Relaxed point defects in Pb4SBr6 (Cm)

Each is one defect in a periodic cell, named by the atoms that it adds and removes. Nearby atoms may have rearranged, and its site needn't be the most stable one. Unless it was free, the lattice is the bulk crystal's, which may come from another functional.

Pb in place of one Br atom (Br29Pb21S5, charge +2, atomic moments summing to 0.5 μB), relaxed in r2SCAN+rVV10:
55
Lattice="-4.9847 0 8.5118 -9.2167 10.6541 -0.0595 -9.2167 -10.6541 -0.0595" pbc="T T T"
Pb -18.03 0.159 0.088
Br -2.657 -2.14 0.615
Br -11.759 0.022 0.84
Br -11.888 4.317 0.812
Br -11.908 -4.232 0.859
Br -6.357 6.548 1.029
Br -6.188 -2.044 1.07
Br -6.112 2.162 1.148
Br -6.312 -6.352 1.165
Br -15.354 -0.06 1.205
Br -9.061 -4.681 2.672
Br -18.198 -2.029 2.7
Br -18.202 2.075 2.702
Br -8.786 4.292 2.739
Br -8.78 0.253 2.81
Br -13.804 2.176 3.546
Br -13.906 6.485 3.528
Br -13.804 -2.161 3.573
Br -13.872 -6.443 3.668
Pb -7.607 -2.25 3.658
Pb -16.424 -4.144 3.927
Pb -16.526 0.013 4.149
Pb -11.874 0.017 4.12
Br -4.919 0.147 4.077
Pb -16.442 4.16 4.053
Pb -11.934 4.394 4.159
Pb -11.929 -4.334 4.374
Pb -7.226 2.401 4.501
Pb -12.015 8.591 4.516
Pb -11.898 -8.568 4.606
Br -10.004 -2.14 5.599
Br -10.136 2.25 5.56
Br -10.127 6.551 5.645
Br -9.985 -6.467 5.78
Br -19.21 -0.024 5.776
Br -16.297 6.272 6.223
Br -16.386 -5.934 6.264
Br -16.207 -2.119 6.272
Br -16.253 2.119 6.339
Pb -6.464 -1.282 6.476
S -12.825 0.011 6.835
S -12.845 4.278 6.892
S -12.749 -4.232 6.984
S -13.158 8.511 6.968
S -12.654 -8.498 7.156
Br -7.252 1.563 7.624
Pb -10.2 0.094 7.838
Pb -10.208 4.405 7.913
Pb -14.01 -6.292 8.222
Pb -9.572 -4.31 8.189
Pb -13.932 -2.144 8.226
Pb -19.015 2.166 8.185
Pb -18.446 -2.117 8.309
Pb -13.947 2.103 8.262
Pb -14.109 6.26 8.368

Pb in place of one Br atom (Br29Pb21S5, charge -2, atomic moments summing to 0.5 μB), loosely relaxed in r2SCAN+rVV10:
55
Lattice="-4.9847 0 8.5118 -9.2167 10.6541 -0.0595 -9.2167 -10.6541 -0.0595" pbc="T T T"
Pb -13.26 -2.112 0.152
Br -2.705 -2.112 0.766
Br -11.749 0.273 0.826
Br -2.856 1.998 0.808
Br -11.775 4.386 0.8
Br -11.756 -4.88 1.007
Pb -15.477 -0.331 0.983
Br -6.32 -6.334 1.06
Br -6.294 -2.189 1.058
Br -6.403 2.081 1.105
Br -6.282 6.423 1.149
Br -8.952 -8.382 2.598
Br -8.814 -4.17 2.715
Br -8.844 -0.041 2.747
Br -8.837 4.311 2.832
Br -8.978 8.351 2.819
Br -13.683 -2.19 3.446
Br -13.734 2.216 3.534
Br -13.874 6.342 3.507
Br -13.97 -6.426 3.586
Br -4.635 -0.012 3.613
Pb -16.613 0.02 3.787
Pb -16.434 4.267 4.038
Pb -7.188 -2.089 4.074
Pb -7.226 2.132 4.117
Pb -11.883 -8.486 4.191
Pb -16.41 -4.25 4.169
Pb -11.807 -4.314 4.312
Pb -11.867 0.014 4.366
Pb -11.853 4.328 4.405
Pb -11.954 8.492 4.587
Br -19.383 0.024 5.494
Br -10.008 -6.329 5.579
Br -10.029 -2.181 5.67
Br -10.054 2.141 5.671
Br -9.973 6.476 5.919
Br -16.225 -1.971 6.171
Br -7.204 0.012 6.241
Br -16.295 2.206 6.154
Br -16.257 6.361 6.226
Br -16.371 -6.463 6.285
S -12.867 -8.408 6.758
S -13.036 -4.207 6.779
S -12.846 0.016 6.904
S -13.205 8.556 6.893
S -12.801 4.311 6.961
Pb -19.481 1.994 7.905
Pb -14.108 2.154 8.127
Pb -14.005 -6.291 8.176
Pb -13.985 -2.105 8.183
Pb -9.684 -0.038 8.16
Pb -9.822 4.266 8.239
Pb -13.975 -10.465 8.267
Pb -9.355 -4.363 8.266
Pb -13.991 6.409 8.309

Pb in place of one S atom (Br30Pb21S4, charge -2), loosely relaxed in r2SCAN+rVV10:
55
Lattice="-4.9847 0 8.5118 -9.2167 10.6541 -0.0595 -9.2167 -10.6541 -0.0595" pbc="T T T"
Br -12.064 0.03 0.584
Br -11.922 -4.404 0.818
Br -2.583 2.151 0.85
Br -11.912 4.387 0.818
Br -2.556 -2.144 0.857
Br -6.343 -6.214 1.025
Br -6.326 -2.219 1.038
Br -15.641 0.031 1.142
Br -6.331 2.197 1.056
Br -6.325 6.237 1.072
Br -8.743 -0.019 2.623
Br -18.03 2.21 2.746
Br -8.844 -4.3 2.811
Br -18.02 -2.201 2.754
Br -8.835 4.295 2.809
Br -13.841 -2.211 3.285
Br -13.833 2.234 3.335
Br -13.803 -6.504 3.538
Br -13.789 6.486 3.532
Br -4.521 -0.015 3.589
Pb -16.368 4.215 3.926
Pb -16.402 -4.21 3.99
Pb -7.164 -2.121 4.032
Pb -7.178 2.104 4.044
Pb -11.798 -0.041 4.077
Pb -11.778 -8.536 4.357
Pb -11.897 4.294 4.441
Pb -11.761 8.525 4.379
Pb -11.936 -4.301 4.453
Pb -15.563 0.023 4.74
Br -9.997 2.109 5.549
Br -9.976 -2.141 5.566
Br -19.224 0.004 5.716
Br -10.089 -6.33 5.753
Br -10.045 6.337 5.755
Br -16.264 -6.477 6.216
Br -16.231 6.447 6.209
Br -16.468 -2.304 6.338
Br -7.079 -0.005 6.259
Br -16.454 2.359 6.319
Pb -13.208 -0.016 6.709
S -13.179 -4.346 6.79
S -13.076 4.328 6.819
S -12.811 -8.55 6.948
S -12.787 8.542 6.967
Pb -10.325 -0.003 7.841
Pb -19.19 2.118 8.11
Pb -19.161 -2.069 8.176
Pb -23.269 -0.009 8.167
Pb -14.05 -6.447 8.275
Pb -9.266 -4.165 8.278
Pb -14.18 -2.369 8.323
Pb -14.16 2.353 8.314
Pb -9.322 4.178 8.277
Pb -14.007 6.415 8.274

Pb in place of one S atom (Br30Pb21S4, charge -1, atomic moments summing to 0.5 μB), loosely relaxed in r2SCAN+rVV10:
55
Lattice="-4.9847 0 8.5118 -9.2167 10.6541 -0.0595 -9.2167 -10.6541 -0.0595" pbc="T T T"
Br -12.006 0.029 0.614
Br -11.87 -4.385 0.79
Br -2.584 -2.117 0.835
Br -2.598 2.126 0.834
Br -11.866 4.403 0.811
Br -6.328 -6.237 1.029
Br -6.353 -2.197 1.012
Br -6.37 2.168 1
Br -6.304 6.263 1.072
Br -15.617 0.012 1.152
Br -8.757 -0.016 2.639
Br -18.039 -2.209 2.726
Br -18.037 2.22 2.717
Br -8.858 -4.278 2.789
Br -8.843 4.278 2.79
Br -13.79 -2.219 3.312
Br -13.781 2.242 3.331
Br -13.818 -6.503 3.511
Br -13.807 6.483 3.518
Br -4.52 -0.015 3.573
Pb -11.745 -0.045 3.94
Pb -16.377 4.223 3.912
Pb -16.422 -4.201 3.981
Pb -7.128 -2.129 4.046
Pb -7.138 2.126 4.031
Pb -11.773 -8.536 4.327
Pb -11.761 8.522 4.334
Pb -11.971 -4.307 4.555
Pb -11.938 4.294 4.553
Pb -15.542 0.047 4.685
Br -9.993 -2.141 5.562
Br -10.015 2.11 5.57
Br -19.221 0.001 5.667
Br -10.073 -6.34 5.762
Br -10.017 6.347 5.77
Br -16.255 -6.48 6.212
Br -7.068 0.001 6.247
Br -16.231 6.451 6.207
Br -16.412 -2.254 6.318
Br -16.438 2.341 6.303
Pb -13.11 0.013 6.657
S -12.805 -8.549 6.938
S -13.205 -4.274 6.903
S -13.145 4.246 6.92
S -12.774 8.525 6.947
Pb -10.182 -0.019 7.897
Pb -19.233 -2.083 8.086
Pb -19.272 2.107 8.054
Pb -23.249 -0.025 8.163
Pb -14.07 -6.465 8.31
Pb -9.273 -4.176 8.278
Pb -9.316 4.18 8.287
Pb -14.026 6.417 8.309
Pb -14.28 -2.326 8.45
Pb -14.324 2.289 8.435
